Relaxed structures: Fm-3m CaF2(111) on C2/m MnPS3(001)

7 cells of CaF2(111) on 3 of MnPS3(001), with [12-3] along [010]; the film is strained by +2.8% and +2.8% in the plane and −2.7% along its normal. The learned potential PET-MAD placed the film on the substrate, for up to three pairs of terminations. DFT then relaxed up to 6 Å on each side of the interface, with the rest of the substrate held and the rest of the film rigid, and the same atoms of each slab alone.

The interface (42 Ca, 84 F, 18 Mn, 18 P and 54 S atoms), relaxed in r2SCAN+rVV10:
216
Lattice="0 10.4383 0 -9.0411 5.2192 0 0 0 50.4" pbc="T T F"
S -2.995 3.523 7.311
S -5.934 5.219 7.319
S -9.023 6.915 7.311
S -2.995 6.915 7.311
S -6.009 8.742 7.311
S -8.947 10.438 7.319
S -2.92 10.438 7.319
S -6.009 12.134 7.311
S -9.023 13.962 7.311
P -3.972 5.219 7.831
P -6.986 10.438 7.831
P -0.959 10.438 7.831
Mn -0.961 3.475 8.928
Mn -6.989 6.963 8.928
Mn -0.961 6.963 8.928
Mn -3.975 8.694 8.928
Mn -3.975 12.182 8.928
Mn -6.989 13.913 8.928
P -3.978 5.219 10.025
P -6.992 10.438 10.025
P -0.964 10.438 10.025
S -1.941 1.696 10.545
S -4.955 3.523 10.545
S -8.044 5.219 10.537
S -2.017 5.219 10.537
S -4.955 6.915 10.545
S -7.968 8.742 10.545
S -1.941 8.742 10.545
S -5.03 10.438 10.537
S -7.968 12.134 10.545
S -1.008 3.523 13.808
S -3.946 5.219 13.816
S -7.035 6.915 13.808
S -1.008 6.915 13.808
S -4.022 8.742 13.808
S -6.96 10.438 13.816
S -0.932 10.438 13.816
S -4.022 12.134 13.808
S -7.035 13.962 13.808
P -8.012 5.219 14.327
P -1.985 5.219 14.327
P -4.998 10.438 14.327
Mn -1.988 1.744 15.425
Mn -5.001 3.475 15.425
Mn -5.001 6.963 15.425
Mn -8.015 8.694 15.425
Mn -1.988 8.694 15.425
Mn -8.015 12.182 15.425
P -8.018 5.219 16.522
P -1.99 5.219 16.522
P -5.004 10.438 16.522
S -2.967 3.523 17.042
S -6.057 5.219 17.034
S -0.029 5.219 17.034
S -8.995 6.915 17.042
S -2.967 6.915 17.042
S -5.981 8.742 17.042
S -3.043 10.438 17.034
S -5.981 12.134 17.042
S -8.995 13.962 17.042
S -2.037 1.701 20.305
S -5.046 3.514 20.287
S -7.993 5.225 20.297
S -1.961 5.219 20.317
S -5.041 6.92 20.293
S -8.06 8.74 20.31
S -2.032 8.741 20.305
S -4.978 10.434 20.316
S -8.06 12.135 20.305
P -6.024 5.217 20.798
P -9.038 10.439 20.84
P -3.012 10.438 20.828
Mn -0.001 1.749 21.919
Mn -3.017 3.475 21.92
Mn -3.012 6.959 21.921
Mn -6.026 8.691 21.922
Mn -0.001 8.699 21.914
Mn -6.032 12.18 21.917
P -6.027 5.215 22.988
P 0 5.223 23.044
P -3.013 10.44 23.031
S -4.07 5.202 23.517
S -6.995 6.913 23.521
S -0.982 6.93 23.549
S -3.98 8.729 23.55
S -1.046 10.461 23.535
S -4.01 12.134 23.543
S -7.02 13.963 23.506
S -0.987 3.524 23.56
S -7.075 10.432 23.555
F 0 5.426 26.298
F -2.571 2.452 26.355
F -3.885 6.212 26.403
F -7.774 6.927 26.431
F -1.306 9.139 26.373
F -5.168 9.929 26.356
F -6.431 13.64 26.439
Ca -0.868 0.963 27.095
Ca -2.151 4.69 27.094
Ca -6.028 5.445 27.137
Ca -3.451 8.421 27.088
Ca -7.324 9.175 27.094
Ca -4.728 12.147 27.09
Ca -8.618 12.887 27.099
F -0.441 3.228 27.842
F -4.283 3.955 27.846
F -1.704 6.908 27.839
F -5.605 7.692 27.845
F -3.014 10.659 27.836
F -6.91 11.389 27.837
F -8.194 15.12 27.843
F -0.866 0.973 29.388
F -2.155 4.696 29.399
F -6.031 5.442 29.403
F -3.441 8.42 29.384
F -7.324 9.169 29.396
F -4.742 12.149 29.384
F -8.614 12.894 29.394
Ca -0.435 3.208 30.133
Ca -4.304 3.947 30.136
Ca -1.726 6.929 30.132
Ca -5.6 7.684 30.137
Ca -3.018 10.659 30.132
Ca -6.893 11.406 30.132
Ca -8.189 15.133 30.136
F -2.59 2.456 30.869
F -0.003 5.443 30.871
F -3.879 6.189 30.87
F -7.755 6.932 30.87
F -1.296 9.172 30.869
F -5.167 9.915 30.868
F -6.461 13.642 30.869
F -0.435 3.205 32.446
F -4.31 3.951 32.446
F -1.727 6.933 32.446
F -5.601 7.679 32.446
F -3.018 10.661 32.446
F -6.893 11.407 32.446
F -8.184 15.135 32.446
Ca -2.587 2.459 33.18
Ca -0.004 5.441 33.18
Ca -3.879 6.187 33.18
Ca -7.754 6.933 33.18
Ca -1.296 9.169 33.18
Ca -5.17 9.915 33.18
Ca -6.462 13.643 33.18
F -0.865 0.969 33.915
F -2.157 4.697 33.915
F -6.032 5.442 33.915
F -3.449 8.425 33.915
F -7.323 9.17 33.915
F -4.74 12.152 33.915
F -8.615 12.898 33.915
F -2.588 2.46 35.495
F -0.004 5.442 35.495
F -3.879 6.188 35.495
F -7.754 6.933 35.495
F -1.296 9.17 35.495
F -5.171 9.916 35.495
F -6.462 13.644 35.495
Ca -0.865 0.968 36.229
Ca -2.157 4.696 36.229
Ca -6.032 5.441 36.229
Ca -3.448 8.424 36.229
Ca -7.323 9.169 36.229
Ca -4.74 12.152 36.229
Ca -8.615 12.898 36.229
F -0.435 3.205 36.964
F -4.31 3.951 36.964
F -1.726 6.933 36.964
F -5.601 7.679 36.964
F -3.018 10.661 36.964
F -6.893 11.407 36.964
F -8.184 15.135 36.964
F -0.865 0.967 38.546
F -2.156 4.695 38.546
F -6.031 5.441 38.546
F -3.448 8.423 38.546
F -7.322 9.169 38.546
F -4.739 12.151 38.546
F -8.614 12.897 38.546
Ca -0.437 3.204 39.283
Ca -4.311 3.95 39.283
Ca -1.728 6.932 39.283
Ca -5.603 7.678 39.283
Ca -3.02 10.66 39.283
Ca -6.895 11.406 39.283
Ca -8.186 15.134 39.283
F -2.585 2.46 40.024
F -0.002 5.442 40.024
F -3.876 6.188 40.024
F -7.751 6.934 40.024
F -1.293 9.171 40.024
F -5.168 9.916 40.024
F -6.46 13.644 40.024
F -0.43 3.205 41.574
F -4.305 3.951 41.574
F -1.722 6.933 41.574
F -5.596 7.679 41.574
F -3.013 10.661 41.574
F -6.888 11.407 41.574
F -8.18 15.135 41.574
Ca -2.584 2.457 42.324
Ca -0.001 5.439 42.324
Ca -3.875 6.185 42.324
Ca -7.75 6.931 42.324
Ca -1.292 9.167 42.324
Ca -5.167 9.913 42.324
Ca -6.458 13.641 42.324
F -0.86 0.972 43.079
F -2.151 4.7 43.079
F -6.026 5.445 43.079
F -3.443 8.428 43.079
F -7.318 9.173 43.079
F -4.734 12.156 43.079
F -8.609 12.901 43.079

The strained slab of Fm-3m CaF2(111) alone (42 Ca and 84 F atoms), relaxed in r2SCAN+rVV10:
126
Lattice="0 10.4383 0 -9.0411 5.2192 0 0 0 30.24" pbc="T T F"
F -2.587 2.463 6.773
F -0.004 5.445 6.771
F -3.879 6.191 6.774
F -7.753 6.936 6.771
F -1.295 9.173 6.771
F -5.17 9.919 6.771
F -6.462 13.647 6.773
Ca -0.865 0.971 7.511
Ca -2.159 4.699 7.511
Ca -6.033 5.445 7.511
Ca -3.45 8.428 7.511
Ca -7.325 9.173 7.511
Ca -4.741 12.155 7.511
Ca -8.617 12.9 7.511
F -0.435 3.208 8.254
F -4.31 3.955 8.255
F -1.728 6.937 8.255
F -5.602 7.682 8.255
F -3.018 10.664 8.255
F -6.892 11.41 8.254
F -8.184 15.137 8.255
F -0.867 0.971 9.804
F -2.158 4.699 9.804
F -6.033 5.445 9.804
F -3.45 8.427 9.804
F -7.325 9.173 9.804
F -4.741 12.155 9.804
F -8.616 12.901 9.804
Ca -0.437 3.208 10.549
Ca -4.311 3.954 10.549
Ca -1.728 6.936 10.549
Ca -5.603 7.682 10.549
Ca -3.02 10.664 10.549
Ca -6.894 11.41 10.549
Ca -8.186 15.138 10.549
F -2.589 2.463 11.284
F -0.007 5.446 11.284
F -3.881 6.191 11.284
F -7.756 6.936 11.284
F -1.298 9.173 11.284
F -5.173 9.919 11.284
F -6.464 13.647 11.284
F -0.438 3.209 12.863
F -4.313 3.954 12.863
F -1.73 6.937 12.863
F -5.604 7.682 12.863
F -3.021 10.665 12.863
F -6.896 11.41 12.863
F -8.188 15.138 12.863
Ca -2.59 2.463 13.597
Ca -0.007 5.445 13.597
Ca -3.882 6.191 13.597
Ca -7.757 6.936 13.597
Ca -1.299 9.173 13.597
Ca -5.174 9.919 13.597
Ca -6.465 13.647 13.597
F -0.869 0.972 14.332
F -2.16 4.7 14.332
F -6.035 5.446 14.332
F -3.452 8.428 14.332
F -7.327 9.174 14.332
F -4.743 12.156 14.332
F -8.618 12.902 14.332
F -2.591 2.463 15.912
F -0.008 5.446 15.912
F -3.882 6.191 15.912
F -7.757 6.937 15.912
F -1.299 9.174 15.912
F -5.174 9.919 15.912
F -6.466 13.647 15.912
Ca -0.868 0.971 16.646
Ca -2.16 4.699 16.646
Ca -6.035 5.445 16.646
Ca -3.451 8.427 16.646
Ca -7.326 9.173 16.646
Ca -4.743 12.155 16.646
Ca -8.618 12.901 16.646
F -0.438 3.209 17.381
F -4.313 3.954 17.381
F -1.73 6.937 17.381
F -5.604 7.682 17.381
F -3.021 10.665 17.381
F -6.896 11.41 17.381
F -8.188 15.138 17.381
F -0.868 0.971 18.963
F -2.159 4.699 18.963
F -6.034 5.444 18.963
F -3.451 8.427 18.963
F -7.326 9.172 18.963
F -4.742 12.155 18.963
F -8.617 12.9 18.963
Ca -0.44 3.208 19.701
Ca -4.315 3.953 19.701
Ca -1.731 6.936 19.701
Ca -5.606 7.681 19.701
Ca -3.023 10.664 19.701
Ca -6.898 11.409 19.701
Ca -8.189 15.137 19.701
F -2.588 2.464 20.442
F -0.005 5.446 20.442
F -3.88 6.192 20.442
F -7.754 6.937 20.442
F -1.296 9.174 20.442
F -5.171 9.92 20.442
F -6.463 13.648 20.442
F -0.433 3.209 21.992
F -4.308 3.955 21.992
F -1.725 6.937 21.992
F -5.6 7.683 21.992
F -3.017 10.665 21.992
F -6.891 11.41 21.992
F -8.183 15.138 21.992
Ca -2.587 2.461 22.741
Ca -0.004 5.443 22.741
Ca -3.878 6.189 22.741
Ca -7.753 6.934 22.741
Ca -1.295 9.171 22.741
Ca -5.17 9.916 22.741
Ca -6.462 13.645 22.741
F -0.863 0.975 23.497
F -2.155 4.703 23.497
F -6.029 5.449 23.497
F -3.446 8.431 23.497
F -7.321 9.177 23.497
F -4.738 12.159 23.497
F -8.612 12.905 23.497
